Relaxed crystal structures

Cr3O8 (P21/c), relaxed in r2SCAN+U:
{"group": "P2_1/c", "cell": {"a": 5.384, "b": 7.896, "c": 8.977, "beta": 126.4}, "sites": [["Cr", "2a", 0, 0, 0], ["Cr", "4e", 0.313, 0.1827, 0.8046], ["O", "4e", 0.0953, 0.0549, 0.829], ["O", "4e", 0.1029, 0.2213, 0.0965], ["O", "4e", 0.4037, 0.5683, 0.6762], ["O", "4e", 0.4672, 0.183, 0.4614]]}

Cr3O8 (P21/c), relaxed in r2SCAN:
{"group": "P2_1/c", "cell": {"a": 5.375, "b": 7.898, "c": 8.976, "beta": 126.4}, "sites": [["Cr", "2a", 0, 0, 0], ["Cr", "4e", 0.3131, 0.1836, 0.8057], ["O", "4e", 0.0938, 0.0563, 0.8298], ["O", "4e", 0.1033, 0.2201, 0.0977], ["O", "4e", 0.4037, 0.5683, 0.6748], ["O", "4e", 0.468, 0.1823, 0.4626]]}

Er2Cr4O15 (P-3), relaxed in r2SCAN+U:
{"group": "P-3", "cell": {"a": 5.662, "c": 12.681}, "sites": [["Er", "2d", "1/3", "2/3", 0.2985], ["Cr", "2c", 0, 0, 0.1368], ["Cr", "2d", "1/3", "2/3", 0.6069], ["O", "1a", 0, 0, 0], ["O", "2d", "1/3", "2/3", 0.4789], ["O", "6g", 0.0651, 0.3923, 0.6518], ["O", "6g", 0.0937, 0.3047, 0.1774]]}

Li2Er2Cr4O15 (P1), relaxed in r2SCAN+U:
{"group": "P1", "cell": {"a": 5.494, "b": 5.246, "c": 12.829, "alpha": 91.69, "beta": 96.79, "gamma": 113.53}, "sites": [["Li", "1a", 0.3, 0.52, 0.05], ["Li", "1a", 0.5976, 0.1516, 0.9115], ["Er", "1a", 0.342, 0.65, 0.2753], ["Er", "1a", 0.8578, 0.4518, 0.674], ["Cr", "1a", -0.0789, -0.0858, 0.1144], ["Cr", "1a", 0.0251, 0.0471, 0.8803], ["Cr", "1a", 0.7307, 0.3156, 0.3732], ["Cr", "1a", 0.4668, 0.7947, 0.5882], ["O", "1a", -0.1914, -0.0505, -0.0206], ["O", "1a", 0.0884, 0.2425, 0.1612], ["O", "1a", 0.6268, 0.7006, 0.1493], ["O", "1a", 0.1429, 0.7593, 0.1216], ["O", "1a", 1.0249, 0.7738, 0.8155], ["O", "1a", 0.3242, 0.2796, 0.9355], ["O", "1a", 0.8456, 0.2075, 0.8119], ["O", "1a", 0.4275, 0.3037, 0.3401], ["O", "1a", 0.728, 0.0178, 0.3315], ["O", "1a", 0.9405, 0.568, 0.3157], ["O", "1a", 0.7736, 0.815, 0.6186], ["O", "1a", 0.4598, 1.0906, 0.629], ["O", "1a", 0.27, 0.5433, 0.6532], ["O", "1a", 0.8192, 0.37, 0.5002], ["O", "1a", 0.3761, 0.7312, 0.4621]]}
